Relaxed structures: Fm-3m HoTe(100) on Cmcm TaB(010)

5 cells of HoTe(100) on 9 of TaB(010), with [031] along [001]; the film is strained by +2.0% and −1.8% in the plane and +0.2% along its normal. The learned potential PET-MAD placed the film on the substrate, for up to three pairs of terminations. DFT then relaxed up to 6 Å on each side of the interface, with the rest of the substrate held and the rest of the film rigid, and the same atoms of each slab alone.

The interface (54 B, 20 Ho, 54 Ta and 20 Te atoms), relaxed in r2SCAN+rVV10:
148
Lattice="9.4509 0 0 0 9.8186 0 0 0 38.4" pbc="T T F"
Ta 0.785 -0.001 7.512
Ta 3.935 -0.001 7.512
Ta 7.086 -0.001 7.512
Ta 0.785 3.272 7.512
Ta 3.935 3.272 7.512
Ta 7.086 3.272 7.512
Ta 0.785 6.545 7.512
Ta 3.935 6.545 7.512
Ta 7.086 6.545 7.512
B 2.361 1.633 8.269
B 5.511 1.633 8.269
B 8.662 1.633 8.269
B 2.361 4.906 8.269
B 5.511 4.906 8.269
B 8.662 4.906 8.269
B 2.361 8.179 8.269
B 5.511 8.179 8.269
B 8.662 8.179 8.269
B 0.786 1.635 9.247
B 3.937 1.635 9.247
B 7.087 1.635 9.247
B 0.786 4.908 9.247
B 3.937 4.908 9.247
B 7.087 4.908 9.247
B 0.786 8.181 9.247
B 3.937 8.181 9.247
B 7.087 8.181 9.247
Ta 2.364 3.271 10.006
Ta 5.514 3.271 10.006
Ta 8.664 3.271 10.006
Ta 2.364 6.544 10.006
Ta 5.514 6.544 10.006
Ta 8.664 6.544 10.006
Ta 2.364 9.816 10.006
Ta 5.514 9.816 10.006
Ta 8.664 9.816 10.006
Ta 0.788 1.637 11.812
Ta 3.938 1.637 11.812
Ta 7.089 1.637 11.812
Ta 0.788 4.91 11.812
Ta 3.938 4.91 11.812
Ta 7.089 4.91 11.812
Ta 0.788 8.183 11.812
Ta 3.938 8.183 11.812
Ta 7.089 8.183 11.812
B 2.363 0 12.541
B 5.513 0 12.541
B 8.663 0 12.541
B 2.363 3.273 12.541
B 5.513 3.273 12.541
B 8.663 3.273 12.541
B 2.363 6.546 12.541
B 5.513 6.546 12.541
B 8.663 6.546 12.541
B 0.788 0 13.586
B 3.938 0 13.586
B 7.088 0 13.586
B 0.788 3.273 13.586
B 3.938 3.273 13.586
B 7.088 3.273 13.586
B 0.788 6.546 13.586
B 3.938 6.546 13.586
B 7.088 6.546 13.586
Ta 2.362 1.638 14.312
Ta 5.514 1.635 14.313
Ta 8.66 1.638 14.308
Ta 2.365 4.905 14.31
Ta 5.515 4.908 14.31
Ta 8.662 4.907 14.31
Ta 2.363 8.184 14.308
Ta 5.515 8.182 14.31
Ta 8.662 8.179 14.308
Ta 0.776 0 16.14
Ta 7.081 3.282 16.148
Ta 0.786 6.537 16.14
Ta 3.942 6.544 16.132
Ta 3.929 0.014 16.152
Ta 0.786 3.266 16.152
Ta 3.945 3.253 16.154
Ta 7.092 6.536 16.158
Ta 7.093 9.797 16.154
B 2.358 1.638 16.934
B 5.499 1.628 16.934
B 8.661 1.637 16.906
B 2.361 4.901 16.896
B 5.521 4.902 16.927
B 8.666 4.896 16.938
B 2.361 8.191 16.877
B 5.517 8.174 16.905
B 8.663 8.161 16.929
B 7.084 1.652 17.825
B 0.778 1.619 17.886
B 0.793 4.915 17.882
B 3.925 4.888 17.856
B 7.112 4.905 17.93
B 7.088 8.146 17.903
B 0.794 8.184 17.87
B 3.952 8.187 17.857
B 3.925 1.642 17.958
Ta 2.412 6.561 18.627
Ta 8.615 0.006 18.68
Ta 8.678 3.248 18.718
Ta 2.342 3.278 18.695
Ta 5.535 3.266 18.713
Ta 5.494 6.538 18.672
Ta 8.701 6.515 18.702
Ta 2.319 9.815 18.665
Ta 5.526 9.796 18.677
Te 6.982 1.37 20.824
Ho 3.939 1.834 21.03
Te 4.652 5.006 20.967
Te 0.913 3.377 21.109
Te 3.07 8.749 21.124
Ho 7.521 4.689 21.196
Te 8.896 7.458 21.273
Ho 6.077 8.161 21.319
Ho 0.515 0.517 21.414
Ho 1.954 6.038 21.616
Ho 6.771 1.121 23.856
Ho 4.846 5.087 23.945
Ho 1.087 3.094 24.084
Ho 8.616 7.034 24.145
Ho 2.974 9.003 24.051
Te 3.958 2.135 24.311
Te 7.675 4.07 24.359
Te 0.131 0.158 24.493
Te 5.788 8.037 24.457
Te 2.02 6.047 24.569
Te 6.751 1.158 27.165
Te 1.081 3.121 27.165
Te 4.861 5.085 27.165
Te 8.642 7.049 27.165
Te 2.971 9.012 27.165
Ho 0.139 0.174 27.708
Ho 3.919 2.138 27.708
Ho 7.7 4.102 27.708
Ho 2.029 6.065 27.708
Ho 5.809 8.029 27.708
Ho 6.754 1.166 30.124
Ho 1.083 3.13 30.124
Ho 4.864 5.094 30.124
Ho 8.644 7.057 30.124
Ho 2.973 9.021 30.124
Te 0.138 0.185 30.813
Te 3.918 2.149 30.813
Te 7.699 4.112 30.813
Te 2.028 6.076 30.813
Te 5.808 8.04 30.813

The strained slab of Fm-3m HoTe(100) alone (20 Ho and 20 Te atoms), relaxed in r2SCAN+rVV10:
40
Lattice="9.4509 0 0 0 9.8186 0 0 0 24" pbc="T T F"
Te 6.789 1.086 7.015
Te 1.119 3.05 7.014
Te 4.899 5.013 7.015
Te 8.679 6.977 7.015
Te 3.008 8.94 7.014
Ho 0.173 0.105 7.734
Ho 3.953 2.068 7.734
Ho 7.734 4.032 7.734
Ho 2.063 5.994 7.734
Ho 5.844 7.96 7.734
Ho 6.788 1.085 10.09
Ho 1.118 3.049 10.089
Ho 4.897 5.012 10.09
Ho 8.678 6.977 10.09
Ho 3.008 8.941 10.089
Te 0.173 0.104 10.716
Te 3.953 2.068 10.716
Te 7.733 4.031 10.716
Te 2.062 5.996 10.716
Te 5.842 7.958 10.716
Te 6.775 1.089 13.373
Te 1.104 3.053 13.373
Te 4.885 5.017 13.373
Te 8.665 6.98 13.373
Te 2.994 8.944 13.373
Ho 0.162 0.106 13.915
Ho 3.943 2.07 13.915
Ho 7.723 4.033 13.915
Ho 2.053 5.997 13.915
Ho 5.833 7.961 13.915
Ho 6.777 1.098 16.331
Ho 1.107 3.061 16.331
Ho 4.887 5.025 16.331
Ho 8.667 6.989 16.331
Ho 2.997 8.953 16.331
Te 0.161 0.116 17.021
Te 3.942 2.08 17.021
Te 7.722 4.044 17.021
Te 2.051 6.008 17.021
Te 5.832 7.971 17.021

The interface (54 B, 20 Ho, 54 Ta and 20 Te atoms), relaxed in r2SCAN+rVV10:
148
Lattice="9.4509 0 0 0 9.8186 0 0 0 38.4" pbc="T T F"
B 0.791 -0.001 6.945
B 3.941 -0.001 6.945
B 7.091 -0.001 6.945
B 0.791 3.272 6.945
B 3.941 3.272 6.945
B 7.091 3.272 6.945
B 0.791 6.545 6.945
B 3.941 6.545 6.945
B 7.091 6.545 6.945
Ta 2.366 1.635 7.32
Ta 5.516 1.635 7.32
Ta 8.666 1.635 7.32
Ta 2.366 4.908 7.32
Ta 5.516 4.908 7.32
Ta 8.666 4.908 7.32
Ta 2.366 8.181 7.32
Ta 5.516 8.181 7.32
Ta 8.666 8.181 7.32
Ta 0.788 3.272 9.224
Ta 3.939 3.272 9.224
Ta 7.089 3.272 9.224
Ta 0.788 6.545 9.224
Ta 3.939 6.545 9.224
Ta 7.089 6.545 9.224
Ta 0.788 9.817 9.224
Ta 3.939 9.817 9.224
Ta 7.089 9.817 9.224
B 2.363 1.635 9.902
B 5.513 1.635 9.902
B 8.663 1.635 9.902
B 2.363 4.908 9.902
B 5.513 4.908 9.902
B 8.663 4.908 9.902
B 2.363 8.181 9.902
B 5.513 8.181 9.902
B 8.663 8.181 9.902
B 0.787 1.636 10.985
B 3.938 1.636 10.985
B 7.088 1.636 10.985
B 0.787 4.909 10.985
B 3.938 4.909 10.985
B 7.088 4.909 10.985
B 0.787 8.182 10.985
B 3.938 8.182 10.985
B 7.088 8.182 10.985
Ta 2.363 0 11.704
Ta 5.513 0 11.704
Ta 8.663 0 11.704
Ta 2.363 3.273 11.704
Ta 5.513 3.273 11.704
Ta 8.663 3.273 11.704
Ta 2.363 6.546 11.704
Ta 5.513 6.546 11.704
Ta 8.663 6.546 11.704
Ta 0.791 1.644 13.504
Ta 3.932 1.637 13.506
Ta 7.085 1.641 13.508
Ta 0.787 4.907 13.503
Ta 3.933 4.911 13.512
Ta 7.087 4.909 13.502
Ta 0.793 8.187 13.506
Ta 3.935 8.188 13.498
Ta 7.082 8.186 13.504
B 2.368 0.009 14.248
B 5.501 0.007 14.23
B 8.662 0.009 14.219
B 2.353 3.271 14.25
B 5.512 3.275 14.232
B 8.666 3.275 14.227
B 2.365 6.548 14.238
B 8.664 6.544 14.222
B 5.508 6.552 14.233
B 0.788 0.013 15.316
B 3.93 0.006 15.337
B 7.079 0.011 15.333
B 0.787 3.279 15.338
B 3.931 3.271 15.315
B 7.087 3.275 15.339
B 0.788 6.547 15.326
B 7.082 6.548 15.328
B 3.934 6.552 15.334
Ta 5.501 1.635 16.025
Ta 8.669 1.646 16.016
Ta 2.357 4.925 16.034
Ta 5.521 4.916 16.012
Ta 8.656 4.907 16.017
Ta 2.361 8.177 16.028
Ta 5.508 8.198 16.021
Ta 8.651 8.191 15.981
Ta 2.356 1.644 16.071
Ta 3.943 3.323 17.769
Ta 0.744 6.549 17.84
Ta 0.788 9.783 17.792
Ta 7.091 0.041 17.853
Ta 7.088 3.238 17.911
Ta 3.969 6.545 17.915
Ta 7.077 6.572 17.854
Ta 0.8 3.318 18.052
Ta 3.905 9.81 18.059
B 5.523 8.183 18.347
B 8.635 8.222 18.331
B 8.683 1.627 18.357
B 5.46 1.652 18.389
B 5.55 4.877 18.401
B 8.649 4.943 18.35
B 2.416 4.956 18.45
B 2.301 8.158 18.403
B 2.34 1.655 18.533
Ho 3.984 2.655 20.532
Ho 0.359 1.032 20.56
Ho 7.802 4.879 20.645
Ho 2.21 6.775 20.603
Ho 6.007 8.64 20.683
Te 1.198 3.845 21.545
Te 6.911 1.898 21.573
Te 4.965 5.818 21.596
Te 8.852 7.747 21.617
Te 3.182 9.675 21.577
Ho 6.896 1.935 24.573
Ho 1.214 3.878 24.581
Ho 4.997 5.864 24.597
Ho 8.789 7.811 24.605
Ho 3.126 9.785 24.593
Te 0.283 0.937 24.766
Te 4.056 2.91 24.765
Te 7.835 4.872 24.764
Te 2.167 6.83 24.788
Te 5.958 8.801 24.768
Te 6.896 1.914 27.593
Te 1.225 3.878 27.593
Te 5.006 5.842 27.593
Te 8.786 7.805 27.593
Te 3.115 9.769 27.593
Ho 0.283 0.931 28.135
Ho 4.064 2.894 28.135
Ho 7.844 4.858 28.135
Ho 2.174 6.822 28.135
Ho 5.954 8.786 28.135
Ho 6.898 1.923 30.551
Ho 1.228 3.887 30.551
Ho 5.008 5.85 30.551
Ho 8.788 7.814 30.551
Ho 3.118 9.778 30.551
Te 0.282 0.941 31.24
Te 4.063 2.905 31.24
Te 7.843 4.869 31.24
Te 2.172 6.832 31.24
Te 5.953 8.796 31.24
